Relaxed structures from a DFT study of gaseous MoO2ClBr; name: bromochlorodioxomolybdenum

They can include metastable forms and fragments. An ion may have rearranged or come apart. Learned potentials proposed many of the starting structures.

The cation of MoO2ClBr (1 Br, 1 Cl, 1 Mo and 2 O atoms, charge +1, doublet), relaxed in ωB97X-D3(BJ):
5
pbc="F F F"
Mo 0.163 -0.045 -0.044
O 0.681 -1.603 -0.104
O 0.022 0.473 -1.604
Cl 1.472 1.237 1.169
Br -2.338 -0.062 0.583

The anion of MoO2ClBr (1 Br, 1 Cl, 1 Mo and 2 O atoms, charge -1, doublet), relaxed in ωB97X-D3(BJ):
5
pbc="F F F"
Mo 0.097 -0.143 -0.238
O 0.642 -1.749 -0.142
O 0.008 0.543 -1.789
Cl 1.333 1.236 1.209
Br -2.08 0.113 0.96
